Relaxed crystal structures

Ti16Ge8O47Te (P1), relaxed in HSE06:
{"group": "P1", "cell": {"a": 11.803, "b": 12.252, "c": 11.545, "alpha": 91.7, "beta": 92.01, "gamma": 58.96}, "sites": [["Te", "1a", 0.1479, 0.0232, 0.8746], ["Ge", "1a", 0.0055, 0.9915, 0.007], ["Ge", "1a", 0.5065, 0.7503, 0.7486], ["Ge", "1a", -0.0045, 0.5049, 0.5064], ["Ge", "1a", 0.4915, 0.2545, 0.2434], ["Ge", "1a", 0.7376, 0.1269, 0.6187], ["Ge", "1a", 0.2457, 0.875, 0.3796], ["Ge", "1a", 0.7494, 0.6231, 0.1298], ["Ge", "1a", 0.2435, 0.3746, 0.8756], ["Ti", "1a", 0.9614, 0.1994, 0.7372], ["Ti", "1a", 0.4726, 0.9286, 0.516], ["Ti", "1a", 0.9674, 0.6804, 0.2693], ["Ti", "1a", 0.469, 0.4276, 0.0135], ["Ti", "1a", 0.7779, 0.9523, 0.8547], ["Ti", "1a", 0.2779, 0.697, 0.6091], ["Ti", "1a", 0.7784, 0.4447, 0.3612], ["Ti", "1a", 0.2738, 0.1936, 0.1031], ["Ti", "1a", 0.0331, 0.1478, 0.2418], ["Ti", "1a", 0.5417, 0.8999, 0.9909], ["Ti", "1a", 0.0352, 0.6514, 0.7446], ["Ti", "1a", 0.528, 0.4023, 0.4838], ["Ti", "1a", 0.2145, 0.7128, 0.1471], ["Ti", "1a", 0.713, 0.4754, 0.8867], ["Ti", "1a", 0.2151, 0.2339, 0.6213], ["Ti", "1a", 0.7096, 0.9763, 0.377], ["O", "1a", 0.85, 0.3352, 0.8193], ["O", "1a", 0.3515, 0.086, 0.5664], ["O", "1a", 0.8469, 0.8425, 0.3064], ["O", "1a", 0.3506, 0.5802, 0.0708], ["O", "1a", 0.9019, 0.7973, 0.8056], ["O", "1a", 0.3951, 0.546, 0.5477], ["O", "1a", 0.8977, 0.2938, 0.3022], ["O", "1a", 0.4047, 0.0415, 0.0535], ["O", "1a", 0.1477, 0.1794, 0.1747], ["O", "1a", 0.6544, 0.9386, 0.9312], ["O", "1a", 0.1518, 0.6824, 0.6804], ["O", "1a", 0.6481, 0.433, 0.427], ["O", "1a", 0.1188, 0.6602, 0.2166], ["O", "1a", 0.5969, 0.4382, 0.9406], ["O", "1a", 0.0765, 0.2173, 0.6565], ["O", "1a", 0.602, 0.9323, 0.4405], ["O", "1a", 0.5403, 0.8207, 0.6369], ["O", "1a", 0.0119, 0.5895, 0.3981], ["O", "1a", 0.5352, 0.3168, 0.1316], ["O", "1a", 0.8556, 0.0139, 0.9497], ["O", "1a", 0.3673, 0.7422, 0.7093], ["O", "1a", 0.8624, 0.4858, 0.4718], ["O", "1a", 0.3485, 0.2531, 0.2048], ["O", "1a", 0.9688, 0.0842, 0.1347], ["O", "1a", 0.4813, 0.8409, 0.8746], ["O", "1a", 0.97, 0.5885, 0.6364], ["O", "1a", 0.4638, 0.3483, 0.3674], ["O", "1a", 0.1015, 0.8315, 0.0492], ["O", "1a", 0.6361, 0.597, 0.7784], ["O", "1a", 0.1433, 0.3584, 0.5164], ["O", "1a", 0.6178, 0.1, 0.2732], ["O", "1a", 0.8769, 0.1364, 0.6553], ["O", "1a", 0.3897, 0.8749, 0.4184], ["O", "1a", 0.8944, 0.6222, 0.164], ["O", "1a", 0.3876, 0.3745, 0.9123], ["O", "1a", 0.7057, 0.0561, 0.731], ["O", "1a", 0.2068, 0.8108, 0.4935], ["O", "1a", 0.7129, 0.5611, 0.247], ["O", "1a", 0.2065, 0.3043, 0.9847], ["O", "1a", 0.1193, 0.0305, 0.3533], ["O", "1a", 0.6236, 0.778, 0.0992], ["O", "1a", 0.1173, 0.5314, 0.8539], ["O", "1a", 0.6057, 0.2797, 0.5918], ["O", "1a", 0.2733, 0.783, 0.2545], ["O", "1a", 0.7727, 0.5293, 0.0065], ["O", "1a", 0.2661, 0.2866, 0.748], ["O", "1a", 0.7697, 0.0357, 0.4926]]}

Ti16Ge8O47Te (P1), relaxed in HSEsol:
{"group": "P1", "cell": {"a": 11.707, "b": 12.13, "c": 11.425, "alpha": 92.43, "beta": 92.5, "gamma": 59.11}, "sites": [["Te", "1a", 0.1533, 0.0277, 0.8817], ["Ge", "1a", 0.0076, 0.9915, 0.0057], ["Ge", "1a", 0.5056, 0.7519, 0.7489], ["Ge", "1a", -0.0034, 0.5066, 0.5061], ["Ge", "1a", 0.4904, 0.2547, 0.2439], ["Ge", "1a", 0.7384, 0.1257, 0.6189], ["Ge", "1a", 0.2447, 0.8751, 0.379], ["Ge", "1a", 0.7491, 0.6224, 0.1305], ["Ge", "1a", 0.2444, 0.3737, 0.8756], ["Ti", "1a", 0.9656, 0.1945, 0.7384], ["Ti", "1a", 0.4752, 0.9259, 0.516], ["Ti", "1a", 0.9707, 0.6786, 0.2713], ["Ti", "1a", 0.4722, 0.4249, 0.0146], ["Ti", "1a", 0.7763, 0.9547, 0.8541], ["Ti", "1a", 0.2742, 0.7001, 0.6086], ["Ti", "1a", 0.7742, 0.4478, 0.36], ["Ti", "1a", 0.2701, 0.1959, 0.1022], ["Ti", "1a", 0.0331, 0.1484, 0.2454], ["Ti", "1a", 0.544, 0.9015, 0.9953], ["Ti", "1a", 0.0366, 0.6515, 0.7492], ["Ti", "1a", 0.5293, 0.4023, 0.4891], ["Ti", "1a", 0.2124, 0.7132, 0.1414], ["Ti", "1a", 0.7123, 0.4748, 0.8829], ["Ti", "1a", 0.2138, 0.2332, 0.6169], ["Ti", "1a", 0.7077, 0.9757, 0.3723], ["O", "1a", 0.8511, 0.3348, 0.8157], ["O", "1a", 0.3529, 0.0854, 0.5631], ["O", "1a", 0.848, 0.8425, 0.3024], ["O", "1a", 0.3513, 0.5804, 0.0668], ["O", "1a", 0.9, 0.7966, 0.8093], ["O", "1a", 0.3935, 0.546, 0.5518], ["O", "1a", 0.8948, 0.2942, 0.3044], ["O", "1a", 0.4045, 0.0421, 0.0576], ["O", "1a", 0.1446, 0.1829, 0.1765], ["O", "1a", 0.6533, 0.9444, 0.9348], ["O", "1a", 0.1486, 0.687, 0.6823], ["O", "1a", 0.6456, 0.437, 0.43], ["O", "1a", 0.1201, 0.658, 0.2129], ["O", "1a", 0.6002, 0.434, 0.9402], ["O", "1a", 0.0779, 0.2128, 0.6539], ["O", "1a", 0.6046, 0.9275, 0.4382], ["O", "1a", 0.5429, 0.8225, 0.64], ["O", "1a", 0.0176, 0.5959, 0.4058], ["O", "1a", 0.5371, 0.3198, 0.1372], ["O", "1a", 0.8559, 0.0211, 0.9438], ["O", "1a", 0.3619, 0.7515, 0.7071], ["O", "1a", 0.8585, 0.4961, 0.4661], ["O", "1a", 0.3431, 0.2616, 0.2019], ["O", "1a", 0.9724, 0.0786, 0.1385], ["O", "1a", 0.4855, 0.8382, 0.8788], ["O", "1a", 0.975, 0.5815, 0.6421], ["O", "1a", 0.4682, 0.3411, 0.3739], ["O", "1a", 0.098, 0.8289, 0.0411], ["O", "1a", 0.6306, 0.595, 0.7739], ["O", "1a", 0.1399, 0.3556, 0.5099], ["O", "1a", 0.6121, 0.0963, 0.2665], ["O", "1a", 0.8832, 0.1255, 0.659], ["O", "1a", 0.3926, 0.8677, 0.4206], ["O", "1a", 0.8981, 0.612, 0.1722], ["O", "1a", 0.3928, 0.3656, 0.9152], ["O", "1a", 0.7035, 0.0523, 0.7264], ["O", "1a", 0.2034, 0.8085, 0.4887], ["O", "1a", 0.7057, 0.5593, 0.2417], ["O", "1a", 0.2036, 0.3023, 0.9805], ["O", "1a", 0.1222, 0.0337, 0.3586], ["O", "1a", 0.6294, 0.7809, 0.1044], ["O", "1a", 0.1231, 0.5336, 0.8598], ["O", "1a", 0.6113, 0.2827, 0.5994], ["O", "1a", 0.2675, 0.7893, 0.2486], ["O", "1a", 0.7705, 0.5344, 0.0016], ["O", "1a", 0.2625, 0.2913, 0.7434], ["O", "1a", 0.7641, 0.0422, 0.487]]}

Ti2GeO6 (Ibam), relaxed in HSEsol:
{"group": "Ibam", "cell": {"a": 5.818, "b": 12.164, "c": 9.828}, "sites": [["Ti", "8j", 0.1987, 0.1662, 0], ["Ge", "4a", 0, 0, 0.25], ["O", "8j", 0.0282, 0.7355, 0], ["O", "16k", 0.1713, 0.082, 0.1483]]}

Ti16Ge8O47Te (P1), relaxed in HSE06:
{"group": "P1", "cell": {"a": 11.53, "b": 12.179, "c": 11.603, "alpha": 90.23, "beta": 92.22, "gamma": 58.9}, "sites": [["Te", "1a", 0.0814, 0.1321, 0.5984], ["Ge", "1a", 0.9989, -0.0006, -0.0054], ["Ge", "1a", 0.502, 0.7523, 0.7512], ["Ge", "1a", 0.0199, 0.4925, 0.4936], ["Ge", "1a", 0.5006, 0.2513, 0.2484], ["Ge", "1a", 0.9532, 0.1847, 0.7804], ["Ge", "1a", 0.2525, 0.8716, 0.371], ["Ge", "1a", 0.7358, 0.6276, 0.1395], ["Ge", "1a", 0.2374, 0.2207, 0.6163], ["Ti", "1a", 0.7077, 0.1309, 0.6478], ["Ti", "1a", 0.4822, 0.9319, 0.5154], ["Ti", "1a", 0.9723, 0.6891, 0.2659], ["Ti", "1a", 0.4799, 0.4236, 0.0114], ["Ti", "1a", 0.762, 0.9347, 0.8665], ["Ti", "1a", 0.2664, 0.7026, 0.6066], ["Ti", "1a", 0.7795, 0.4337, 0.37], ["Ti", "1a", 0.2666, 0.1965, 0.1135], ["Ti", "1a", 0.0144, 0.152, 0.2311], ["Ti", "1a", 0.5129, 0.8969, 0.9977], ["Ti", "1a", 0.0165, 0.657, 0.729], ["Ti", "1a", 0.5118, 0.409, 0.4849], ["Ti", "1a", 0.2286, 0.7195, 0.1348], ["Ti", "1a", 0.7313, 0.4744, 0.8961], ["Ti", "1a", 0.2482, 0.3668, 0.8682], ["Ti", "1a", 0.7321, 0.9731, 0.3981], ["O", "1a", 0.8785, 0.3382, 0.8363], ["O", "1a", 0.3856, 0.0974, 0.557], ["O", "1a", 0.8769, 0.8432, 0.3308], ["O", "1a", 0.3622, 0.5785, 0.0669], ["O", "1a", 0.8727, 0.7856, 0.7988], ["O", "1a", 0.3721, 0.5487, 0.5463], ["O", "1a", 0.8743, 0.281, 0.3037], ["O", "1a", 0.3752, 0.0398, 0.0584], ["O", "1a", 0.123, 0.2039, 0.1794], ["O", "1a", 0.6458, 0.9223, 0.9581], ["O", "1a", 0.1269, 0.7079, 0.6787], ["O", "1a", 0.646, 0.4371, 0.451], ["O", "1a", 0.1075, 0.684, 0.1868], ["O", "1a", 0.617, 0.4283, 0.9445], ["O", "1a", 0.6264, 0.9144, 0.4435], ["O", "1a", 0.0455, 0.0696, 0.8895], ["O", "1a", 0.5358, 0.825, 0.639], ["O", "1a", 0.0422, 0.5672, 0.3767], ["O", "1a", 0.5412, 0.3057, 0.1267], ["O", "1a", 0.8647, 0.982, 0.9479], ["O", "1a", 0.3682, 0.7329, 0.707], ["O", "1a", 0.8951, 0.4569, 0.4599], ["O", "1a", 0.364, 0.2322, 0.215], ["O", "1a", 0.9516, 0.0975, 0.1142], ["O", "1a", 0.4559, 0.8507, 0.8704], ["O", "1a", 0.9646, 0.5974, 0.6083], ["O", "1a", 0.4574, 0.3652, 0.3548], ["O", "1a", 0.1403, 0.8508, 0.0325], ["O", "1a", 0.643, 0.604, 0.791], ["O", "1a", 0.1783, 0.3569, 0.5265], ["O", "1a", 0.6381, 0.1057, 0.298], ["O", "1a", 0.8247, 0.1602, 0.7254], ["O", "1a", 0.385, 0.8932, 0.4165], ["O", "1a", 0.8612, 0.6628, 0.1733], ["O", "1a", 0.3938, 0.3801, 0.9049], ["O", "1a", 0.6648, 0.05, 0.7528], ["O", "1a", 0.2065, 0.8138, 0.4864], ["O", "1a", 0.712, 0.5539, 0.2565], ["O", "1a", 0.2096, 0.3093, 0.9948], ["O", "1a", 0.1139, 0.0202, 0.3299], ["O", "1a", 0.5843, 0.7681, 0.1032], ["O", "1a", 0.1111, 0.5244, 0.8289], ["O", "1a", 0.5703, 0.2809, 0.5897], ["O", "1a", 0.2949, 0.7683, 0.2555], ["O", "1a", 0.7843, 0.5281, 0.0206], ["O", "1a", 0.2767, 0.258, 0.7516], ["O", "1a", 0.7805, 0.0275, 0.5258]]}

Ti16Ge8O47Se (P1), relaxed in HSEsol:
{"group": "P1", "cell": {"a": 11.656, "b": 13.546, "c": 11.331, "alpha": 78.7, "beta": 59.77, "gamma": 63.32}, "sites": [["Se", "1a", 0.1238, 0.1036, 0.9636], ["Ge", "1a", 0, 0.9983, 0.0071], ["Ge", "1a", 0.5029, 0.001, 0], ["Ge", "1a", 0.7467, -0.0039, 0.4999], ["Ge", "1a", 0.2523, -0.0035, 0.495], ["Ge", "1a", -0.002, 0.4966, 0.0012], ["Ge", "1a", 0.4964, 0.4991, 0.0013], ["Ge", "1a", 0.7405, 0.4959, 0.5014], ["Ge", "1a", 0.2548, 0.511, 0.4996], ["Ti", "1a", 0.1498, 0.1716, 0.7389], ["Ti", "1a", 0.6397, 0.1602, 0.7565], ["Ti", "1a", 0.112, 0.8444, 0.7391], ["Ti", "1a", 0.6116, 0.836, 0.743], ["Ti", "1a", 0.6877, 0.1654, 0.26], ["Ti", "1a", 0.1894, 0.1731, 0.2615], ["Ti", "1a", 0.0569, 0.8195, 0.2448], ["Ti", "1a", 0.5683, 0.8304, 0.2357], ["Ti", "1a", 0.3911, 0.6678, 0.2526], ["Ti", "1a", 0.8886, 0.6549, 0.2639], ["Ti", "1a", 0.8618, 0.3334, 0.2375], ["Ti", "1a", 0.359, 0.3411, 0.246], ["Ti", "1a", 0.4369, 0.6694, 0.7613], ["Ti", "1a", 0.94, 0.6755, 0.7636], ["Ti", "1a", 0.3167, 0.3366, 0.7309], ["Ti", "1a", 0.8083, 0.3279, 0.7406], ["O", "1a", 0.2676, 0.747, 0.756], ["O", "1a", 0.7725, 0.7434, 0.7539], ["O", "1a", 0.9801, 0.2591, 0.7447], ["O", "1a", 0.4811, 0.2586, 0.7439], ["O", "1a", 0.9955, 0.714, 0.2708], ["O", "1a", 0.4978, 0.7363, 0.241], ["O", "1a", 0.7648, 0.2576, 0.2457], ["O", "1a", 0.2532, 0.2715, 0.2586], ["O", "1a", 0.0217, 0.2443, 0.2525], ["O", "1a", 0.5189, 0.2415, 0.253], ["O", "1a", 0.2323, 0.7626, 0.24], ["O", "1a", 0.7358, 0.7582, 0.2457], ["O", "1a", 0.2544, 0.2456, 0.7078], ["O", "1a", 0.7436, 0.2288, 0.75], ["O", "1a", 0.5146, 0.7602, 0.7504], ["O", "1a", 0.0029, 0.775, 0.7591], ["O", "1a", 0.5846, 0.091, 0.9138], ["O", "1a", 0.0124, 0.9531, 0.8658], ["O", "1a", 0.5042, 0.9337, 0.884], ["O", "1a", 0.8148, 0.0664, 0.1208], ["O", "1a", 0.3252, 0.0768, 0.12], ["O", "1a", 0.0691, 0.8801, 0.0871], ["O", "1a", 0.5961, 0.9045, 0.0809], ["O", "1a", 0.2461, 0.0608, 0.6178], ["O", "1a", 0.7458, 0.0613, 0.6176], ["O", "1a", 0.1727, 0.9045, 0.5741], ["O", "1a", 0.6623, 0.9075, 0.5861], ["O", "1a", 0.6567, 0.0947, 0.4179], ["O", "1a", 0.1613, 0.0975, 0.4155], ["O", "1a", 0.9251, 0.9222, 0.3803], ["O", "1a", 0.4329, 0.9269, 0.3772], ["O", "1a", 0.3345, 0.6018, 0.4128], ["O", "1a", 0.8243, 0.5849, 0.4188], ["O", "1a", 0.7467, 0.429, 0.3818], ["O", "1a", 0.2599, 0.4386, 0.3861], ["O", "1a", 0.5621, 0.5709, 0.6203], ["O", "1a", 0.0753, 0.5824, 0.619], ["O", "1a", 0.3473, 0.4207, 0.5851], ["O", "1a", 0.8304, 0.3997, 0.5857], ["O", "1a", 0.4964, 0.5655, 0.1171], ["O", "1a", 0.9977, 0.5582, 0.1215], ["O", "1a", 0.9094, 0.4103, 0.0843], ["O", "1a", 0.4112, 0.4113, 0.0881], ["O", "1a", 0.4078, 0.5959, 0.9168], ["O", "1a", 0.9145, 0.5979, 0.916], ["O", "1a", 0.1764, 0.4192, 0.8829], ["O", "1a", 0.675, 0.4236, 0.8825]]}
